Relaxed structures: Pa-3 CuS2(110) on I4/mcm Nb5Si3(110)

3 cells of CuS2(110) on 4 of Nb5Si3(110), with [1-11] along [001]; the film is strained by +1.2% and +0.5% in the plane and −0.5% along its normal. The learned potential PET-MAD placed the film on the substrate, for up to three pairs of terminations. DFT then relaxed up to 6 Å on each side of the interface, with the rest of the substrate held and the rest of the film rigid, and the same atoms of each slab alone.

The interface (36 Cu, 80 Nb, 72 S and 48 Si atoms), relaxed in r2SCAN+rVV10:
236
Lattice="-10.103 0 0 0 -14.1857 0 0 0 40.32" pbc="T T F"
Si -5.053 -12.925 7.211
Si -0.002 -12.925 7.211
Nb -8.825 -10.639 7.249
Nb -3.773 -10.639 7.249
Si -5.053 -8.351 7.212
Si -0.002 -8.351 7.212
Si -7.579 -5.832 7.211
Si -2.528 -5.832 7.211
Nb -6.299 -3.546 7.249
Nb -1.248 -3.546 7.249
Si -7.579 -1.258 7.212
Si -2.527 -1.258 7.212
Nb -6.33 -10.64 7.253
Nb -1.278 -10.64 7.253
Nb -8.855 -3.547 7.253
Nb -3.804 -3.547 7.253
Nb -7.577 -13.155 8.487
Nb -2.526 -13.155 8.487
Nb -7.577 -8.118 8.484
Nb -2.526 -8.118 8.484
Nb -5.051 -6.062 8.487
Nb 0 -6.062 8.487
Nb -5.052 -1.025 8.484
Nb 0 -1.025 8.484
Si -7.581 -10.636 9.511
Si -2.529 -10.636 9.511
Si -5.055 -3.544 9.511
Si -0.004 -3.544 9.511
Nb -5.053 -12.058 9.71
Nb -0.001 -12.058 9.71
Nb -5.055 -9.221 9.71
Nb -0.003 -9.221 9.71
Nb -7.578 -4.965 9.71
Nb -2.527 -4.965 9.71
Nb -7.581 -2.128 9.71
Nb -2.529 -2.128 9.71
Si -8.842 -7.094 10.628
Si -6.315 -7.094 10.628
Si -3.79 -7.094 10.628
Si -1.264 -7.094 10.628
Si -8.841 -0.001 10.628
Si -6.316 -0.001 10.628
Si -3.789 -0.001 10.628
Si -1.264 -0.001 10.628
Nb -7.576 -12.111 11.683
Nb -2.524 -12.111 11.683
Nb -7.579 -9.166 11.684
Nb -2.527 -9.166 11.684
Nb -10.101 -5.018 11.683
Nb -5.05 -5.018 11.683
Nb -5.053 -2.073 11.684
Nb -0.001 -2.073 11.684
Si -5.051 -10.639 11.873
Si 0 -10.639 11.873
Si -7.577 -3.546 11.873
Si -2.526 -3.546 11.873
Nb -5.051 -13.174 12.755
Nb 0 -13.174 12.755
Nb -5.051 -8.105 12.755
Nb 0 -8.105 12.755
Nb -7.577 -6.081 12.755
Nb -2.526 -6.081 12.755
Nb -7.577 -1.012 12.755
Nb -2.526 -1.012 12.755
Si -7.577 -12.973 14.207
Si -2.526 -12.973 14.207
Nb -8.84 -10.639 14.207
Nb -6.314 -10.639 14.207
Nb -3.789 -10.639 14.207
Nb -1.263 -10.639 14.207
Si -7.577 -8.306 14.207
Si -2.526 -8.306 14.207
Si -5.051 -5.88 14.207
Si 0 -5.88 14.207
Nb -8.84 -3.546 14.207
Nb -6.314 -3.546 14.207
Nb -3.789 -3.546 14.207
Nb -1.263 -3.546 14.207
Si -5.051 -1.213 14.207
Si 0 -1.213 14.207
Nb -5.073 -13.16 15.649
Nb -2.509 -1.018 15.629
Nb -10.099 -13.182 15.679
Nb -5.041 -8.094 15.661
Nb -0.001 -8.111 15.674
Nb -7.588 -6.083 15.681
Nb -2.497 -6.095 15.655
Nb -7.607 -0.995 15.694
Si -5.099 -10.607 16.532
Si -2.559 -3.57 16.483
Si -10.07 -10.667 16.592
Si -7.537 -3.531 16.605
Nb -2.529 -12.101 16.747
Nb -7.595 -9.15 16.749
Nb -5.06 -5.025 16.714
Nb -5.083 -2.08 16.716
Nb -7.589 -12.094 16.751
Nb -2.502 -9.203 16.826
Nb -10.062 -5.02 16.791
Nb -10.056 -2.059 16.797
Si -1.277 -14.147 17.726
Si -3.756 -7.085 17.727
Si -3.791 -0.028 17.666
Si -8.865 -14.124 17.823
Si -8.849 -7.104 17.814
Si -6.311 -7.07 17.778
Si -1.232 -7.125 17.762
Si -6.322 -0.016 17.752
Nb -4.937 -12.102 18.648
Nb -2.454 -5.008 18.648
Nb -2.439 -2.099 18.587
Nb -4.916 -9.15 18.737
Si -4.541 -3.567 18.73
Si -7.043 -10.602 18.78
Nb -0.071 -9.224 18.774
Nb -7.575 -4.994 18.782
Nb -0.099 -12.108 18.91
Nb -7.651 -2.034 18.897
Si -0.261 -3.529 18.976
Si -2.547 -10.699 19.149
Nb -4.983 -1.074 19.733
Nb -7.461 -13.13 19.802
Nb -7.601 -8.082 19.827
Nb -4.941 -6.059 19.807
Nb -2.66 -13.353 19.852
Nb -2.485 -8.032 19.914
Nb -0.007 -6.239 19.921
Nb -0.174 -0.805 19.93
S -8.523 -10.676 20.441
S -5.99 -3.434 20.41
S -9.032 -4.077 20.71
S -5.127 -13.085 20.933
S -2.596 -1.48 20.909
S -5.469 -8.18 21.003
S -2.485 -5.747 21.001
S -8.108 -0.908 21.123
S -0.696 -12.924 21.301
S -2.311 -9.501 21.769
S -8.727 -7.109 21.793
Cu -0.417 -8.399 21.984
Cu -7.413 -3.588 22.417
Cu -4.137 -5.933 22.469
Cu -7.451 -10.5 22.569
Cu -0.493 -0.703 22.637
Cu -3.817 -12.997 22.658
S -5.888 -8.851 23.034
S -6.055 -5.197 23.27
S -9.505 -9.995 23.451
S -2.623 -0.438 23.534
S -6.708 -11.976 24.105
S -1.205 -6.858 24.135
S -10.028 -2.356 24.058
Cu -7.266 -7.15 24.224
S -3.255 -6.986 24.25
S -7.938 -2.256 24.159
S -4.639 -11.735 24.267
Cu -4.018 -9.357 24.276
Cu -0.654 -11.624 24.534
Cu -0.48 -4.661 24.536
Cu -3.936 -2.126 24.536
Cu -7.287 -0.02 24.513
S -5.168 -4.082 24.843
S -8.721 -8.905 25.025
S -1.835 -13.541 25.123
S -2.043 -9.979 25.392
S -8.579 -5.337 25.411
S -5.269 -0.53 25.456
Cu -7.351 -10.538 26.249
Cu -0.605 -8.098 26.204
Cu -3.978 -5.761 26.215
Cu -7.276 -3.44 26.215
Cu -0.564 -1.079 26.25
S -8.713 -13.875 26.282
Cu -3.949 -12.847 26.302
S -9.322 -11.922 26.306
S -5.357 -9.138 26.298
S -6.004 -7.208 26.262
S -1.947 -4.389 26.287
S -2.575 -2.449 26.328
S -2.631 -10.975 27.075
S -9.366 -6.247 27.075
S -5.999 -1.518 27.075
S -5.998 -12.158 27.472
S -2.631 -7.429 27.472
S -9.366 -2.701 27.472
Cu -0.603 -11.689 28.232
Cu -7.338 -6.961 28.232
Cu -3.97 -2.232 28.232
S -1.269 -14.072 28.287
Cu -7.346 -14.035 28.266
S -3.299 -14.038 28.275
S -10.034 -9.31 28.275
S -8.004 -9.344 28.287
Cu -3.978 -9.306 28.266
S -6.667 -4.581 28.275
S -4.637 -4.615 28.287
Cu -0.61 -4.578 28.266
S -5.324 -11.195 29.116
S -1.957 -6.466 29.116
S -8.692 -1.737 29.116
S -8.716 -12.379 29.441
S -5.348 -7.65 29.441
S -1.98 -2.922 29.441
S -1.942 -11.461 30.194
S -2.545 -9.522 30.211
S -8.677 -6.733 30.194
S -9.28 -4.793 30.211
S -5.309 -2.004 30.194
S -5.912 -0.065 30.211
Cu -3.944 -12.837 30.317
Cu -7.428 -10.543 30.333
Cu -0.577 -8.108 30.317
Cu -4.061 -5.814 30.333
Cu -7.312 -3.38 30.317
Cu -0.693 -1.085 30.333
S -9.439 -13.362 31.087
S -6.071 -8.633 31.087
S -2.704 -3.905 31.087
S -9.39 -9.725 31.687
S -6.022 -4.997 31.687
S -2.655 -0.268 31.687
Cu -7.434 -14.036 31.832
Cu -4.066 -9.307 31.832
Cu -0.699 -4.579 31.832
Cu -0.634 -11.763 32.022
Cu -7.369 -7.034 32.022
Cu -4.002 -2.306 32.022
S -6.68 -11.783 32.281
S -4.666 -11.568 32.273
S -3.313 -7.054 32.281
S -1.299 -6.84 32.273
S -10.048 -2.325 32.281
S -8.034 -2.111 32.273
S -1.886 -13.302 33.178
S -8.621 -8.573 33.178
S -5.253 -3.845 33.178

The strained slab of Pa-3 CuS2(110) alone (36 Cu and 72 S atoms), relaxed in r2SCAN+rVV10:
108
Lattice="-10.103 0 0 0 -14.1857 0 0 0 25.6" pbc="T T F"
S -8.477 -12.287 6.869
S -5.109 -7.557 6.869
S -1.742 -2.829 6.869
S -2.051 -11.52 7.776
S -2.513 -9.546 7.808
S -8.786 -6.792 7.776
S -9.248 -4.817 7.808
S -5.418 -2.064 7.776
S -5.881 -0.089 7.808
Cu -7.436 -10.606 8
Cu -4.068 -5.876 8
Cu -0.701 -1.149 8
Cu -3.924 -12.954 8.204
Cu -0.555 -8.225 8.204
Cu -7.291 -3.497 8.204
S -9.292 -13.391 8.37
S -5.924 -8.661 8.37
S -2.557 -3.933 8.37
S -9.36 -9.903 8.964
S -5.992 -5.175 8.964
S -2.625 -0.447 8.964
Cu -7.335 -14.043 9.738
Cu -0.631 -11.806 9.726
Cu -3.968 -9.314 9.738
Cu -7.366 -7.078 9.726
Cu -0.6 -4.586 9.738
Cu -3.999 -2.349 9.726
S -6.683 -11.706 9.864
S -4.655 -11.624 9.854
S -3.315 -6.978 9.864
S -1.287 -6.896 9.855
S -10.051 -2.249 9.864
S -8.023 -2.167 9.854
S -1.942 -13.628 10.607
S -8.677 -8.899 10.607
S -5.31 -4.171 10.607
S -1.943 -10.054 10.953
S -8.678 -5.325 10.953
S -5.31 -0.597 10.953
S -9.401 -11.947 11.746
S -6.033 -7.218 11.746
S -2.665 -2.49 11.746
S -8.68 -13.848 11.764
Cu -3.953 -12.889 11.819
Cu -7.352 -10.538 11.827
S -5.312 -9.119 11.764
Cu -0.585 -8.16 11.819
Cu -3.985 -5.81 11.827
S -1.945 -4.391 11.764
Cu -7.321 -3.432 11.819
Cu -0.617 -1.081 11.827
S -2.628 -11.002 12.61
S -9.363 -6.273 12.61
S -5.996 -1.545 12.61
S -5.995 -12.185 13.007
S -2.628 -7.456 13.007
S -9.363 -2.728 13.007
Cu -7.343 -14.062 13.801
S -3.296 -14.065 13.81
S -1.266 -14.099 13.822
Cu -0.6 -11.716 13.767
S -8.002 -9.37 13.822
S -10.031 -9.336 13.81
Cu -3.975 -9.333 13.801
Cu -7.335 -6.987 13.767
S -6.664 -4.608 13.81
S -4.634 -4.642 13.822
Cu -0.607 -4.605 13.801
Cu -3.967 -2.259 13.767
S -5.322 -11.221 14.651
S -1.954 -6.493 14.651
S -8.689 -1.764 14.651
S -8.713 -12.406 14.976
S -5.345 -7.677 14.976
S -1.978 -2.949 14.976
S -1.939 -11.488 15.729
S -2.542 -9.548 15.745
S -8.674 -6.76 15.729
S -9.277 -4.82 15.745
S -5.307 -2.031 15.729
S -5.909 -0.091 15.745
Cu -3.941 -12.863 15.852
Cu -7.426 -10.569 15.868
Cu -0.574 -8.135 15.852
Cu -4.058 -5.841 15.868
Cu -7.309 -3.406 15.852
Cu -0.69 -1.112 15.868
S -9.436 -13.388 16.622
S -6.068 -8.66 16.622
S -2.701 -3.931 16.622
S -9.387 -9.752 17.222
S -6.019 -5.023 17.222
S -2.652 -0.295 17.222
Cu -7.431 -14.062 17.367
Cu -4.064 -9.334 17.367
Cu -0.696 -4.605 17.367
Cu -0.631 -11.789 17.557
Cu -7.366 -7.061 17.557
Cu -3.999 -2.332 17.557
S -6.678 -11.809 17.816
S -4.663 -11.595 17.808
S -3.31 -7.081 17.816
S -1.296 -6.866 17.808
S -10.045 -2.352 17.816
S -8.031 -2.138 17.808
S -1.883 -13.329 18.713
S -8.618 -8.6 18.713
S -5.25 -3.872 18.713
